Relaxed structures: F-43m GaAs(110) on I4/mmm Bi2O2Se(103)

3 cells of GaAs(110) on 2 of Bi2O2Se(103), with [1-10] along [010]; the film is strained by −0.4% and −2.8% in the plane and +0.8% along its normal. The learned potential PET-MAD placed the film on the substrate, for up to three pairs of terminations. DFT then relaxed up to 6 Å on each side of the interface, with the rest of the substrate held and the rest of the film rigid, and the same atoms of each slab alone.

The interface (36 As, 32 Bi, 36 Ga, 32 O and 16 Se atoms), relaxed in r2SCAN+rVV10:
152
Lattice="3.8845 0 0 0 16.8887 0 0 0 60.48" pbc="T T F"
O 1.914 6.685 7.494
O 3.856 15.13 7.494
Bi 1.919 4.446 8.023
Bi 3.861 12.89 8.023
Se 3.872 1.992 8.288
Bi 3.804 7.522 8.327
Se 1.93 10.436 8.288
Bi 1.862 15.966 8.327
O 3.864 5.377 8.832
O 1.922 13.822 8.832
O 1.933 4.138 10.218
O 3.875 12.583 10.218
Bi 1.938 1.848 10.621
Bi 3.88 10.293 10.621
Se 1.968 7.634 10.852
Se 0.026 16.078 10.852
Bi 3.873 4.982 11.171
Bi 1.931 13.427 11.171
O 3.877 2.798 11.639
O 1.934 11.242 11.639
O 1.942 1.405 13.003
O 0 9.85 13.003
Bi 0 7.597 13.539
Bi 1.942 16.041 13.539
Se 1.942 4.957 13.706
Se 0 13.402 13.706
Bi 0 2.318 13.873
Bi 1.942 10.763 13.873
O 0 0.065 14.409
O 1.942 8.509 14.409
O 0 7.169 15.815
O 1.942 15.614 15.815
Bi 0 4.916 16.35
Bi 1.942 13.361 16.35
Se 1.942 2.277 16.518
Se 0 10.721 16.518
Bi 1.942 8.082 16.685
Bi 0 16.527 16.685
O 1.942 5.829 17.221
O 0 14.274 17.221
O 0 4.489 18.626
O 1.942 12.933 18.626
Bi 0 2.236 19.162
Bi 1.942 10.68 19.162
Se 0 8.041 19.329
Se 1.942 16.485 19.329
Bi 1.942 5.402 19.497
Bi 0 13.846 19.497
O 1.942 3.149 20.032
O 0 11.593 20.032
O 0 1.809 21.438
O 1.942 10.253 21.438
Bi 1.942 8 21.973
Bi 0 16.444 21.973
Se 0 5.361 22.141
Se 1.942 13.805 22.141
Bi 1.942 2.721 22.308
Bi 0 11.166 22.308
O 1.942 0.469 22.844
O 0 8.913 22.844
O 3.874 15.925 24.211
O 1.952 7.632 24.292
Se 1.935 11.009 24.92
Bi 1.996 5.374 24.962
Bi 0.007 8.588 25.071
Bi 3.848 13.69 25.071
Bi 1.948 16.817 25.056
Se 3.815 2.904 25.167
O 1.93 14.682 25.754
O 0.008 6.336 25.862
O 1.981 4.898 27.248
O 3.707 13.102 27.265
Se 0.033 0.223 27.38
Bi 2.231 2.539 27.674
Bi 1.816 11.536 27.863
Bi 0.04 5.687 28.134
Bi 2.529 14.936 28.314
Se 3.762 9.454 28.356
O 3.866 3.561 28.878
O 0.354 14.996 29.55
As 2.009 1.244 30.457
As 1.984 6.869 30.456
Ga 0.036 8.34 30.633
As 2.16 12.441 30.642
Ga 0.064 2.662 30.682
Ga 0.243 13.843 30.978
As 0.072 4.191 32.585
Ga 2.012 5.622 32.571
As 0.122 9.709 32.642
Ga 2.035 16.879 32.579
Ga 2.072 11.123 32.663
As 0.097 15.441 32.756
As 2.037 1.355 34.624
Ga 0.092 2.798 34.612
As 2.045 6.94 34.635
As 2.039 12.572 34.637
Ga 0.105 8.358 34.672
Ga 0.096 14.016 34.693
As 0.098 4.15 36.658
Ga 2.04 5.584 36.658
As 0.098 9.78 36.658
Ga 2.04 11.214 36.658
As 0.098 15.409 36.658
Ga 2.04 16.844 36.658
As 2.041 1.335 38.67
Ga 0.098 2.77 38.67
As 2.041 6.965 38.67
Ga 0.098 8.399 38.67
As 2.041 12.594 38.67
Ga 0.098 14.029 38.67
As 0.098 4.15 40.683
Ga 2.04 5.584 40.683
As 0.098 9.78 40.683
Ga 2.04 11.214 40.683
As 0.098 15.409 40.683
Ga 2.04 16.844 40.683
As 2.041 1.335 42.695
Ga 0.098 2.77 42.695
As 2.041 6.965 42.695
Ga 0.098 8.399 42.695
As 2.041 12.594 42.695
Ga 0.098 14.029 42.695
As 0.098 4.15 44.707
Ga 2.04 5.584 44.707
As 0.098 9.78 44.707
Ga 2.04 11.214 44.707
As 0.098 15.409 44.707
Ga 2.04 16.844 44.707
As 2.041 1.335 46.72
Ga 0.098 2.77 46.72
As 2.041 6.965 46.72
Ga 0.098 8.399 46.72
As 2.041 12.594 46.72
Ga 0.098 14.029 46.72
Ga 2.043 5.567 48.71
Ga 2.043 11.197 48.71
Ga 2.043 16.826 48.71
As 0.1 4.122 48.75
As 0.1 9.752 48.75
As 0.1 15.381 48.75
As 2.045 1.341 50.716
As 2.045 6.971 50.716
As 2.045 12.601 50.716
Ga 0.104 2.785 50.835
Ga 0.104 8.415 50.835
Ga 0.104 14.044 50.835
Ga 2.038 5.173 52.318
Ga 2.038 10.803 52.318
Ga 2.038 16.433 52.318
As 0.096 3.96 53.009
As 0.096 9.59 53.009
As 0.096 15.219 53.009

The strained slab of F-43m GaAs(110) alone (36 As and 36 Ga atoms), relaxed in r2SCAN+rVV10:
72
Lattice="3.8845 0 0 0 16.8887 0 0 0 35.84" pbc="T T F"
As 2.039 1.143 6.595
As 2.039 6.772 6.595
As 2.039 12.402 6.595
Ga 0.096 2.354 7.294
Ga 0.097 7.983 7.293
Ga 0.097 13.613 7.294
Ga 2.04 5.603 8.77
Ga 2.04 11.232 8.77
Ga 2.04 16.862 8.77
As 0.098 4.155 8.888
As 0.098 9.784 8.888
As 0.098 15.414 8.888
As 2.041 1.308 10.851
Ga 0.098 2.752 10.898
As 2.041 6.937 10.851
Ga 0.098 8.382 10.898
As 2.041 12.567 10.851
Ga 0.098 14.011 10.899
As 0.099 4.145 12.888
Ga 2.041 5.58 12.887
As 0.099 9.775 12.888
Ga 2.041 11.209 12.887
As 0.099 15.404 12.888
Ga 2.041 16.839 12.887
As 2.041 1.331 14.9
Ga 0.098 2.765 14.9
As 2.041 6.96 14.9
Ga 0.098 8.395 14.9
As 2.041 12.59 14.9
Ga 0.098 14.024 14.9
As 0.099 4.145 16.912
Ga 2.041 5.58 16.912
As 0.099 9.775 16.912
Ga 2.041 11.209 16.912
As 0.099 15.404 16.912
Ga 2.041 16.839 16.912
As 2.041 1.331 18.925
Ga 0.098 2.765 18.925
As 2.041 6.96 18.925
Ga 0.098 8.395 18.925
As 2.041 12.59 18.925
Ga 0.098 14.024 18.925
As 0.099 4.145 20.937
Ga 2.041 5.58 20.937
As 0.099 9.775 20.937
Ga 2.041 11.209 20.937
As 0.099 15.404 20.937
Ga 2.041 16.839 20.937
As 2.041 1.331 22.949
Ga 0.098 2.765 22.949
As 2.041 6.96 22.949
Ga 0.098 8.395 22.949
As 2.041 12.59 22.949
Ga 0.098 14.024 22.949
Ga 2.043 5.562 24.94
Ga 2.043 11.192 24.94
Ga 2.043 16.821 24.94
As 0.1 4.118 24.98
As 0.1 9.747 24.98
As 0.1 15.377 24.98
As 2.045 1.337 26.945
As 2.045 6.966 26.945
As 2.045 12.596 26.945
Ga 0.104 2.78 27.065
Ga 0.104 8.41 27.065
Ga 0.104 14.039 27.065
Ga 2.038 5.169 28.547
Ga 2.038 10.798 28.547
Ga 2.038 16.428 28.547
As 0.097 3.955 29.239
As 0.097 9.585 29.239
As 0.097 15.215 29.239
